Relaxed structures from a DFT study of interstitial N at the Σ5 (310)[001] symmetric tilt grain boundary in CsCl-type RhAl

They can include metastable forms and reference structures, such as a clean host or a free molecule. Learned potentials proposed many of the starting structures, and made any amorphous part.

A periodic cell (Al78NRh78), relaxed in r2SCAN with the first 24 atoms held:
157
Lattice="8.9356 0 0 0 9.419 0 0 0 25.4271" pbc="T T T"
Rh 0 4.357 0
Rh 2.979 4.357 0
Rh 5.957 4.357 0
Al 1.489 8.92 0
Al 4.468 8.92 0
Al 7.446 8.92 0
Rh 0 1.324 1.293
Rh 2.979 1.324 1.293
Rh 5.957 1.324 1.293
Al 1.489 6.071 1.302
Al 4.468 6.071 1.302
Al 7.446 6.071 1.302
Al 1.489 3.238 1.938
Al 4.468 3.238 1.938
Al 7.446 3.238 1.938
Al 1.489 3.238 23.49
Al 4.468 3.238 23.49
Al 7.446 3.238 23.49
Rh 0 1.324 24.134
Rh 2.979 1.324 24.134
Rh 5.957 1.324 24.134
Al 1.489 6.071 24.125
Al 4.468 6.071 24.125
Al 7.446 6.071 24.125
Rh 0 7.955 2.074
Rh 2.978 7.954 2.075
Rh 5.956 7.955 2.075
Al 1.49 0.433 3.051
Al 4.467 0.433 3.051
Al 7.446 0.433 3.05
Rh 0 5.09 3.054
Rh 2.978 5.09 3.056
Rh 5.957 5.09 3.054
Rh 0 2.333 4.019
Rh 2.978 2.333 4.02
Rh 5.957 2.333 4.019
Al 1.49 7.037 3.968
Al 4.466 7.037 3.968
Al 7.446 7.037 3.967
Al 1.487 4.178 4.947
Al 4.469 4.178 4.948
Al 7.446 4.178 4.947
Rh 0 8.906 4.942
Rh 2.978 8.908 4.947
Rh 5.956 8.906 4.942
Al 1.488 1.386 5.867
Al 4.468 1.386 5.867
Al 7.446 1.383 5.867
Rh 2.978 6.076 5.859
Rh 5.957 6.076 5.855
Rh 8.935 6.076 5.855
Rh 2.978 3.269 6.85
Al 1.487 7.956 6.827
Al 4.469 7.956 6.827
Al 7.446 7.957 6.826
Rh 5.959 3.265 6.853
Rh 8.933 3.265 6.853
Rh 2.978 0.436 7.743
Rh 5.958 0.43 7.732
Rh 8.934 0.43 7.731
Al 1.477 5.156 7.778
Al 4.48 5.156 7.778
Al 7.446 5.159 7.774
Al 1.496 2.316 8.726
Al 4.46 2.316 8.726
Al 7.446 2.311 8.746
Rh 2.978 7.007 8.677
Rh 5.959 7.008 8.681
Rh 8.933 7.008 8.681
Al 1.506 8.909 9.631
Al 4.45 8.909 9.631
Al 7.446 8.915 9.639
Rh 5.978 4.238 9.687
Rh 8.914 4.239 9.687
Rh 2.978 4.251 9.664
Rh 0.048 1.381 10.547
Rh 5.909 1.381 10.548
Rh 2.978 1.402 10.627
Al 1.493 6.115 10.736
Al 4.463 6.115 10.736
Al 7.445 6.11 10.765
Al 1.478 3.292 11.43
Al 4.478 3.292 11.43
Rh 0.02 8.029 11.394
Rh 2.977 8.029 11.413
Rh 5.935 8.03 11.394
Al 7.447 3.131 11.582
Al 7.447 0.293 12.54
Al 1.501 0.471 12.684
Al 4.457 0.471 12.684
Rh 0.025 5.125 12.696
Rh 2.978 5.063 12.698
Rh 5.932 5.124 12.696
N 7.447 1.969 13.263
Al 1.482 3.398 14.032
Al 4.478 3.398 14.033
Rh 0.012 8.127 14.005
Rh 2.98 8.128 14.004
Rh 5.949 8.127 14.005
Al 7.447 3.602 14.06
Al 1.496 6.209 14.64
Al 4.464 6.209 14.639
Al 7.447 6.251 14.662
Rh 2.98 1.499 14.773
Rh 5.976 1.496 14.845
Rh 8.92 1.497 14.843
Rh 0.01 4.371 15.808
Rh 2.979 4.353 15.78
Rh 5.949 4.371 15.808
Al 1.492 9.02 15.765
Al 4.468 9.019 15.765
Al 7.448 8.973 15.781
Al 1.497 2.397 16.685
Al 4.462 2.397 16.685
Al 7.447 2.428 16.719
Rh 0.007 7.107 16.743
Rh 2.98 7.106 16.733
Rh 5.953 7.107 16.743
Rh 0.007 0.526 17.658
Rh 2.979 0.516 17.674
Rh 5.951 0.526 17.659
Al 1.499 5.254 17.68
Al 4.46 5.254 17.68
Al 7.447 5.258 17.685
Rh 0.005 3.34 18.59
Rh 2.979 3.334 18.579
Rh 5.954 3.34 18.59
Al 1.491 8.034 18.589
Al 4.467 8.034 18.589
Al 7.447 8.037 18.587
Al 1.49 1.446 19.555
Al 4.468 1.446 19.555
Al 7.447 1.447 19.551
Rh 0.001 6.145 19.577
Rh 2.979 6.145 19.576
Rh 5.956 6.145 19.577
Al 1.492 4.228 20.486
Al 4.466 4.228 20.486
Al 7.447 4.228 20.486
Rh 0 8.964 20.463
Rh 2.978 8.958 20.477
Rh 5.957 8.964 20.463
Rh 0 2.371 21.41
Rh 2.978 2.369 21.409
Rh 5.957 2.371 21.41
Al 1.489 7.08 21.463
Al 4.468 7.08 21.463
Al 7.446 7.08 21.46
Al 1.488 0.46 22.369
Al 4.469 0.46 22.369
Al 7.446 0.461 22.366
Rh 0 5.117 22.372
Rh 2.978 5.117 22.372
Rh 5.957 5.117 22.372
Rh 5.958 7.97 23.347
Rh 8.934 7.97 23.347
Rh 2.978 7.969 23.355

A periodic cell (Al78NRh78), relaxed in r2SCAN with the first 24 atoms held:
157
Lattice="8.9356 0 0 0 9.419 0 0 0 25.4271" pbc="T T T"
Rh 0 4.357 0
Rh 2.979 4.357 0
Rh 5.957 4.357 0
Al 1.489 8.92 0
Al 4.468 8.92 0
Al 7.446 8.92 0
Rh 0 1.324 1.293
Rh 2.979 1.324 1.293
Rh 5.957 1.324 1.293
Al 1.489 6.071 1.302
Al 4.468 6.071 1.302
Al 7.446 6.071 1.302
Al 1.489 3.238 1.938
Al 4.468 3.238 1.938
Al 7.446 3.238 1.938
Al 1.489 3.238 23.49
Al 4.468 3.238 23.49
Al 7.446 3.238 23.49
Rh 0 1.324 24.134
Rh 2.979 1.324 24.134
Rh 5.957 1.324 24.134
Al 1.489 6.071 24.125
Al 4.468 6.071 24.125
Al 7.446 6.071 24.125
Rh 0 7.963 2.081
Rh 2.977 7.962 2.074
Rh 5.958 7.962 2.077
Al 1.488 0.448 3.057
Al 4.468 0.447 3.056
Al 7.446 0.448 3.058
Rh 0 5.103 3.056
Rh 2.978 5.103 3.057
Rh 5.957 5.104 3.057
Rh 0 2.353 4.022
Rh 2.978 2.352 4.021
Rh 5.957 2.353 4.021
Al 1.489 7.06 3.968
Al 4.467 7.059 3.966
Al 7.447 7.06 3.969
Al 1.489 4.204 4.949
Al 4.467 4.204 4.949
Al 7.447 4.204 4.949
Rh 2.977 8.934 4.95
Rh 0 8.94 4.965
Rh 5.957 8.934 4.95
Al 1.488 1.419 5.877
Al 4.468 1.416 5.872
Al 7.447 1.418 5.877
Rh 0 6.113 5.855
Rh 2.979 6.112 5.857
Rh 5.957 6.112 5.856
Al 1.488 7.998 6.838
Al 4.469 7.997 6.833
Al 7.447 7.999 6.838
Rh 0 3.304 6.855
Rh 2.977 3.302 6.854
Rh 5.957 3.303 6.854
Rh 5.962 0.474 7.743
Rh 0.001 0.488 7.779
Rh 2.976 0.478 7.752
Al 1.488 5.208 7.762
Al 4.473 5.208 7.762
Al 7.447 5.211 7.762
Al 4.457 2.348 8.739
Al 7.443 2.367 8.745
Rh 0.001 7.062 8.685
Rh 2.978 7.059 8.685
Rh 5.957 7.058 8.688
Al 1.491 2.353 8.757
Rh 2.986 4.306 9.649
Al 4.452 8.972 9.639
Rh 5.967 4.303 9.661
Rh 8.933 4.31 9.66
Al 1.498 8.979 9.659
Al 7.44 8.959 9.659
Rh 5.908 1.442 10.564
Rh 8.929 1.462 10.617
Rh 2.97 1.457 10.667
Al 1.502 6.171 10.753
Al 4.469 6.155 10.757
Al 7.451 6.175 10.772
Al 4.479 3.345 11.415
Al 1.508 3.38 11.412
Rh 0.015 8.082 11.403
Rh 2.991 8.071 11.414
Rh 5.931 8.075 11.404
Al 7.453 3.377 11.454
Al 7.395 0.237 12.722
Al 1.536 0.416 12.716
Al 4.463 0.484 12.716
N 7.908 1.99 12.697
Rh 3.008 5.082 12.718
Rh 5.96 5.098 12.716
Rh 0.058 5.176 12.715
Al 4.481 3.341 14.014
Al 1.509 3.378 14.017
Al 7.452 3.361 13.968
Rh 0.018 8.078 14.026
Rh 2.993 8.067 14.013
Rh 5.933 8.07 14.024
Al 1.503 6.168 14.679
Al 4.471 6.152 14.675
Al 7.453 6.17 14.658
Rh 2.97 1.453 14.765
Rh 8.934 1.458 14.808
Rh 5.906 1.437 14.867
Rh 2.987 4.302 15.78
Rh 5.97 4.298 15.767
Rh 8.932 4.304 15.767
Al 1.5 8.973 15.77
Al 4.453 8.966 15.79
Al 7.441 8.956 15.769
Al 4.457 2.346 16.692
Al 1.49 2.35 16.671
Al 7.443 2.363 16.682
Rh 0.002 7.059 16.743
Rh 2.98 7.056 16.744
Rh 5.959 7.056 16.741
Rh 0 0.484 17.649
Rh 2.976 0.476 17.676
Rh 5.962 0.471 17.686
Al 1.488 5.205 17.665
Al 4.474 5.205 17.665
Al 7.448 5.208 17.666
Rh 0.001 3.301 18.573
Rh 2.977 3.3 18.574
Rh 5.958 3.3 18.574
Al 1.489 7.995 18.59
Al 4.47 7.994 18.595
Al 7.448 7.996 18.59
Al 1.488 1.417 19.55
Al 4.468 1.415 19.556
Al 7.447 1.416 19.551
Rh 0 6.11 19.573
Rh 2.978 6.109 19.571
Rh 5.957 6.11 19.573
Al 1.489 4.202 20.48
Al 4.468 4.202 20.479
Al 7.446 4.202 20.479
Rh 0 8.938 20.464
Rh 2.977 8.932 20.477
Rh 5.958 8.932 20.478
Rh 0 2.351 21.405
Rh 2.978 2.35 21.406
Rh 5.957 2.351 21.406
Al 1.489 7.058 21.459
Al 4.468 7.057 21.461
Al 7.447 7.058 21.459
Al 1.489 0.447 22.37
Al 4.468 0.447 22.372
Al 7.447 0.448 22.37
Rh 0 5.103 22.371
Rh 2.978 5.103 22.371
Rh 5.957 5.103 22.371
Rh 0 7.963 23.347
Rh 2.977 7.962 23.352
Rh 5.958 7.962 23.351

A periodic cell (Al78NRh78), relaxed in r2SCAN with the first 24 atoms held:
157
Lattice="8.9356 0 0 0 9.419 0 0 0 25.4271" pbc="T T T"
Rh 0 4.357 0
Rh 2.979 4.357 0
Rh 5.957 4.357 0
Al 1.489 8.92 0
Al 4.468 8.92 0
Al 7.446 8.92 0
Rh 0 1.324 1.293
Rh 2.979 1.324 1.293
Rh 5.957 1.324 1.293
Al 1.489 6.071 1.302
Al 4.468 6.071 1.302
Al 7.446 6.071 1.302
Al 1.489 3.238 1.938
Al 4.468 3.238 1.938
Al 7.446 3.238 1.938
Al 1.489 3.238 23.49
Al 4.468 3.238 23.49
Al 7.446 3.238 23.49
Rh 0 1.324 24.134
Rh 2.979 1.324 24.134
Rh 5.957 1.324 24.134
Al 1.489 6.071 24.125
Al 4.468 6.071 24.125
Al 7.446 6.071 24.125
Rh 0 7.963 2.071
Rh 2.979 7.962 2.073
Rh 5.957 7.962 2.074
Al 1.49 0.447 3.053
Al 4.467 0.447 3.054
Al 7.446 0.447 3.053
Rh 0 5.106 3.051
Rh 2.979 5.104 3.054
Rh 5.956 5.104 3.054
Rh 0 2.351 4.003
Rh 2.98 2.354 4.018
Rh 5.955 2.354 4.018
Al 1.49 7.061 3.963
Al 4.467 7.062 3.962
Al 7.445 7.061 3.963
Al 1.49 4.203 4.939
Al 4.467 4.204 4.949
Al 7.445 4.203 4.94
Rh -0.001 8.935 4.942
Rh 2.979 8.938 4.949
Rh 5.955 8.938 4.949
Rh -0.001 6.117 5.843
Rh 2.982 6.116 5.85
Rh 5.953 6.116 5.85
Al 1.489 1.42 5.866
Al 4.467 1.42 5.874
Al 7.446 1.42 5.866
Rh -0.001 3.296 6.805
Al 1.492 8.006 6.827
Al 4.467 8.005 6.833
Al 7.443 8.006 6.827
Rh 2.981 3.304 6.853
Rh 5.954 3.304 6.853
Rh -0.001 0.483 7.73
Al 1.498 5.217 7.736
Al 7.436 5.217 7.736
Rh 2.981 0.486 7.758
Rh 5.953 0.486 7.758
Al 4.467 5.209 7.771
Al 1.485 2.358 8.738
Al 7.449 2.358 8.737
Rh 2.98 7.071 8.683
Rh 5.954 7.07 8.684
Rh 8.935 7.08 8.665
Al 4.467 2.354 8.762
Rh 8.935 4.308 9.545
Rh 2.968 4.306 9.658
Rh 5.966 4.305 9.658
Al 1.494 8.971 9.653
Al 4.467 8.989 9.671
Al 7.439 8.971 9.653
Rh 8.934 1.399 10.575
Rh 2.961 1.47 10.668
Rh 5.972 1.47 10.668
Al 1.48 6.181 10.711
Al 7.453 6.18 10.712
Al 4.467 6.169 10.755
Al 1.42 3.396 11.409
Al 4.466 3.377 11.42
Al 7.514 3.396 11.41
Rh 2.985 8.078 11.423
Rh 5.948 8.079 11.423
Rh 8.934 8.09 11.418
Al 1.493 0.437 12.716
Al 7.443 0.438 12.715
Al 4.468 0.505 12.714
N 0 3.338 12.712
Rh 2.959 5.127 12.717
Rh 5.975 5.127 12.717
Rh 0.001 5.533 12.723
Al 1.421 3.395 14.017
Al 4.47 3.377 14.01
Al 7.516 3.396 14.018
Rh 0.002 8.091 14.011
Rh 2.989 8.078 14.004
Rh 5.951 8.078 14.003
Al 1.486 6.184 14.721
Al 4.469 6.17 14.676
Al 7.452 6.184 14.721
Rh 2.964 1.471 14.76
Rh 5.975 1.47 14.761
Rh 0.002 1.399 14.853
Rh 2.969 4.306 15.77
Rh 5.969 4.305 15.771
Al 1.497 8.971 15.775
Al 4.47 8.989 15.757
Al 7.441 8.971 15.775
Rh 0.001 4.311 15.88
Al 1.486 2.359 16.69
Al 4.469 2.355 16.667
Al 7.452 2.359 16.69
Rh 2.982 7.072 16.745
Rh 5.956 7.072 16.745
Rh 0.002 7.081 16.764
Rh 0.001 0.485 17.697
Rh 2.983 0.487 17.669
Rh 5.955 0.487 17.67
Al 1.5 5.218 17.692
Al 4.469 5.21 17.657
Al 7.438 5.218 17.692
Rh 0.001 3.298 18.621
Rh 2.982 3.305 18.574
Rh 5.955 3.305 18.575
Al 1.493 8.007 18.601
Al 4.469 8.006 18.595
Al 7.444 8.007 18.601
Al 1.49 1.421 19.562
Al 4.468 1.421 19.554
Al 7.447 1.421 19.562
Rh 0 6.118 19.584
Rh 2.982 6.116 19.578
Rh 5.954 6.116 19.578
Al 1.491 4.204 20.488
Al 4.468 4.204 20.479
Al 7.446 4.204 20.488
Rh 0 8.936 20.485
Rh 2.98 8.939 20.478
Rh 5.956 8.939 20.478
Rh 0 2.352 21.424
Rh 2.98 2.354 21.409
Rh 5.955 2.354 21.409
Al 1.49 7.061 21.464
Al 4.468 7.062 21.465
Al 7.445 7.062 21.465
Al 1.49 0.448 22.374
Al 4.468 0.449 22.373
Al 7.446 0.448 22.374
Rh 0 5.106 22.376
Rh 2.979 5.105 22.374
Rh 5.956 5.104 22.374
Rh -0.001 7.963 23.356
Rh 2.978 7.963 23.353
Rh 5.956 7.963 23.354

A periodic cell (Al78NRh78), relaxed in r2SCAN with the first 24 atoms held:
157
Lattice="8.9356 0 0 0 9.419 0 0 0 25.4271" pbc="T T T"
Rh 0 4.357 0
Rh 2.979 4.357 0
Rh 5.957 4.357 0
Al 1.489 8.92 0
Al 4.468 8.92 0
Al 7.446 8.92 0
Rh 0 1.324 1.293
Rh 2.979 1.324 1.293
Rh 5.957 1.324 1.293
Al 1.489 6.071 1.302
Al 4.468 6.071 1.302
Al 7.446 6.071 1.302
Al 1.489 3.238 1.938
Al 4.468 3.238 1.938
Al 7.446 3.238 1.938
Al 1.489 3.238 23.49
Al 4.468 3.238 23.49
Al 7.446 3.238 23.49
Rh 0 1.324 24.134
Rh 2.979 1.324 24.134
Rh 5.957 1.324 24.134
Al 1.489 6.071 24.125
Al 4.468 6.071 24.125
Al 7.446 6.071 24.125
Rh 0 7.962 2.073
Rh 2.978 7.961 2.074
Rh 5.957 7.962 2.074
Al 1.489 0.446 3.053
Al 4.468 0.445 3.053
Al 7.446 0.446 3.053
Rh -0.001 5.104 3.054
Rh 2.978 5.103 3.053
Rh 5.956 5.104 3.053
Rh -0.001 2.352 4.015
Rh 2.978 2.352 4.015
Rh 5.957 2.352 4.016
Al 1.489 7.059 3.963
Al 4.467 7.059 3.964
Al 7.445 7.059 3.964
Al 1.488 4.204 4.941
Al 4.467 4.203 4.942
Al 7.446 4.204 4.941
Rh 2.978 8.934 4.948
Rh 5.956 8.934 4.948
Rh 8.935 8.934 4.946
Rh 2.977 6.11 5.85
Rh 5.956 6.11 5.85
Al 1.488 1.416 5.864
Al 4.467 1.417 5.862
Al 7.446 1.416 5.864
Rh -0.001 6.113 5.852
Rh 2.976 3.303 6.842
Rh 5.958 3.303 6.843
Rh 8.935 3.304 6.841
Al 1.487 7.993 6.83
Al 4.467 7.994 6.829
Al 7.446 7.993 6.83
Rh 2.98 0.481 7.741
Rh 5.953 0.481 7.741
Rh 8.934 0.473 7.738
Al 1.487 5.207 7.756
Al 4.466 5.208 7.753
Al 7.447 5.207 7.756
Al 1.482 2.356 8.728
Al 4.466 2.365 8.719
Al 7.451 2.356 8.729
Rh 8.934 7.049 8.685
Rh 2.979 7.056 8.68
Rh 5.954 7.056 8.68
Rh 2.977 4.309 9.643
Rh 5.956 4.309 9.644
Rh 8.934 4.307 9.65
Al 1.51 8.964 9.623
Al 4.466 8.959 9.637
Al 7.423 8.964 9.623
Rh 2.991 1.454 10.609
Rh 5.941 1.454 10.609
Rh 8.934 1.459 10.563
Al 1.474 6.166 10.786
Al 4.466 6.166 10.766
Al 7.46 6.166 10.786
Rh 8.934 8.082 11.339
Al 1.506 3.337 11.403
Al 7.426 3.337 11.403
Al 4.466 3.352 11.409
Rh 2.982 8.082 11.405
Rh 5.95 8.082 11.405
N 0.001 0.303 12.713
Al 4.468 0.463 12.715
Al 1.79 0.588 12.715
Al 7.147 0.588 12.714
Rh -0.001 4.949 12.716
Rh 2.983 5.085 12.717
Rh 5.952 5.084 12.717
Al 1.509 3.337 14.028
Al 7.43 3.337 14.028
Al 4.47 3.352 14.022
Rh 2.987 8.08 14.022
Rh 5.954 8.081 14.022
Rh 0.001 8.078 14.087
Al 1.477 6.166 14.645
Al 7.462 6.165 14.645
Al 4.47 6.167 14.665
Rh 2.995 1.453 14.82
Rh 5.946 1.453 14.82
Rh 0.002 1.459 14.866
Rh 0.001 4.306 15.781
Rh 2.979 4.308 15.787
Rh 5.959 4.308 15.787
Al 1.513 8.961 15.803
Al 4.47 8.958 15.79
Al 7.427 8.962 15.803
Al 1.485 2.355 16.701
Al 4.469 2.364 16.711
Al 7.454 2.355 16.701
Rh 0.002 7.049 16.744
Rh 2.983 7.056 16.748
Rh 5.957 7.056 16.748
Rh 0.001 0.472 17.691
Rh 2.982 0.48 17.687
Rh 5.956 0.48 17.687
Al 1.489 5.207 17.673
Al 4.469 5.208 17.676
Al 7.449 5.207 17.673
Rh 0.002 3.303 18.587
Rh 2.978 3.302 18.586
Rh 5.96 3.301 18.586
Al 1.489 7.992 18.598
Al 4.469 7.993 18.599
Al 7.449 7.992 18.598
Al 1.489 1.415 19.564
Al 4.468 1.417 19.567
Al 7.448 1.415 19.564
Rh 0.001 6.112 19.576
Rh 2.979 6.11 19.578
Rh 5.958 6.11 19.578
Al 1.49 4.203 20.487
Al 4.469 4.203 20.486
Al 7.447 4.203 20.487
Rh 0 8.932 20.483
Rh 2.979 8.932 20.48
Rh 5.958 8.932 20.48
Rh 0 2.352 21.412
Rh 2.978 2.352 21.412
Rh 5.958 2.351 21.412
Al 1.49 7.058 21.464
Al 4.468 7.057 21.464
Al 7.447 7.058 21.464
Al 1.49 0.446 22.375
Al 4.468 0.446 22.375
Al 7.446 0.446 22.375
Rh 0 5.104 22.373
Rh 2.979 5.103 22.375
Rh 5.957 5.103 22.375
Rh 0 7.962 23.355
Rh 2.978 7.961 23.354
Rh 5.957 7.961 23.353

A periodic cell (Al78NRh78), relaxed in r2SCAN with the first 24 atoms held:
157
Lattice="8.9356 0 0 0 9.419 0 0 0 25.4271" pbc="T T T"
Rh 0 4.357 0
Rh 2.979 4.357 0
Rh 5.957 4.357 0
Al 1.489 8.92 0
Al 4.468 8.92 0
Al 7.446 8.92 0
Rh 0 1.324 1.293
Rh 2.979 1.324 1.293
Rh 5.957 1.324 1.293
Al 1.489 6.071 1.302
Al 4.468 6.071 1.302
Al 7.446 6.071 1.302
Al 1.489 3.238 1.938
Al 4.468 3.238 1.938
Al 7.446 3.238 1.938
Al 1.489 3.238 23.49
Al 4.468 3.238 23.49
Al 7.446 3.238 23.49
Rh 0 1.324 24.134
Rh 2.979 1.324 24.134
Rh 5.957 1.324 24.134
Al 1.489 6.071 24.125
Al 4.468 6.071 24.125
Al 7.446 6.071 24.125
Rh 0 7.968 2.068
Rh 2.978 7.968 2.07
Rh 5.958 7.968 2.07
Rh -0.001 5.114 3.049
Al 1.488 0.458 3.052
Al 4.468 0.458 3.052
Al 7.447 0.458 3.053
Rh 2.979 5.116 3.053
Rh 5.956 5.117 3.054
Rh -0.001 2.371 4.01
Rh 2.978 2.372 4.011
Rh 5.956 2.372 4.011
Al 1.488 7.077 3.959
Al 4.468 7.079 3.958
Al 7.447 7.077 3.959
Al 1.488 4.226 4.941
Al 4.467 4.226 4.945
Al 7.446 4.226 4.941
Rh 2.978 8.961 4.943
Rh 5.957 8.961 4.943
Rh 8.935 8.958 4.943
Rh -0.001 6.137 5.836
Rh 2.981 6.144 5.847
Rh 5.953 6.144 5.847
Al 1.487 1.45 5.862
Al 4.467 1.449 5.86
Al 7.447 1.45 5.862
Rh -0.001 3.332 6.83
Rh 2.979 3.334 6.841
Rh 5.955 3.334 6.84
Al 1.488 8.037 6.82
Al 4.467 8.041 6.819
Al 7.445 8.036 6.821
Rh 2.976 0.527 7.739
Rh 5.957 0.527 7.739
Rh 8.934 0.534 7.741
Al 1.504 5.256 7.738
Al 7.43 5.256 7.738
Al 4.467 5.247 7.758
Rh 8.934 7.141 8.621
Al 1.472 2.412 8.747
Al 4.467 2.398 8.737
Al 7.462 2.412 8.747
Rh 2.986 7.117 8.679
Rh 5.946 7.117 8.68
Rh 2.979 4.35 9.647
Rh 5.954 4.35 9.647
Rh 8.934 4.374 9.562
Al 1.499 9.041 9.627
Al 4.467 9.04 9.623
Al 7.434 9.041 9.628
Rh 2.98 1.516 10.625
Rh 5.952 1.515 10.624
Rh 8.934 1.508 10.672
Al 1.738 6.231 10.769
Al 7.196 6.231 10.77
Al 4.467 6.208 10.857
N 8.935 5.938 11.211
Rh 8.934 8.158 11.341
Al 1.479 3.393 11.427
Al 4.466 3.395 11.421
Al 7.453 3.392 11.427
Rh 2.998 8.191 11.409
Rh 5.935 8.19 11.41
Al 1.453 0.465 12.724
Al 4.468 0.523 12.739
Al 7.482 0.465 12.724
Rh 2.978 5.033 12.805
Rh 5.958 5.033 12.806
Rh 0 5.021 13.059
Al 4.469 3.29 14.034
Rh 0.001 7.989 14.002
Rh 2.979 8.034 14.002
Rh 5.961 8.034 14.002
Al 1.498 3.28 14.052
Al 7.44 3.28 14.052
Al 4.469 6.136 14.702
Rh 0.002 1.388 14.804
Rh 2.982 1.392 14.811
Rh 5.957 1.392 14.811
Al 1.516 6.127 14.759
Al 7.421 6.127 14.76
Rh 2.989 4.247 15.813
Rh 5.949 4.246 15.813
Al 1.482 8.911 15.763
Al 4.469 8.909 15.773
Al 7.457 8.912 15.763
Rh 0.001 4.224 15.85
Al 1.488 2.302 16.71
Al 4.469 2.299 16.704
Al 7.45 2.302 16.71
Rh 0.002 7.022 16.763
Rh 2.982 7.021 16.762
Rh 5.956 7.021 16.762
Rh 0.001 0.434 17.683
Rh 2.978 0.434 17.68
Rh 5.96 0.434 17.68
Al 1.49 5.164 17.691
Al 4.469 5.169 17.688
Al 7.447 5.164 17.69
Rh 0.001 3.261 18.606
Rh 2.981 3.263 18.593
Rh 5.956 3.263 18.593
Al 1.49 7.965 18.608
Al 4.468 7.966 18.612
Al 7.447 7.965 18.608
Al 1.49 1.385 19.565
Al 4.468 1.384 19.562
Al 7.447 1.385 19.565
Rh 0 6.084 19.586
Rh 2.979 6.082 19.586
Rh 5.957 6.082 19.586
Al 1.489 4.176 20.493
Al 4.468 4.177 20.491
Al 7.447 4.176 20.493
Rh 0 8.91 20.486
Rh 2.979 8.911 20.485
Rh 5.958 8.91 20.485
Rh 0 2.331 21.416
Rh 2.979 2.332 21.414
Rh 5.956 2.332 21.413
Al 1.489 7.041 21.468
Al 4.468 7.041 21.468
Al 7.447 7.041 21.468
Al 1.489 0.436 22.38
Al 4.468 0.435 22.379
Al 7.446 0.436 22.38
Rh 0 5.092 22.378
Rh 2.979 5.091 22.378
Rh 5.957 5.092 22.378
Rh 2.977 7.955 23.355
Rh 5.956 7.955 23.355
Rh 8.935 7.955 23.355
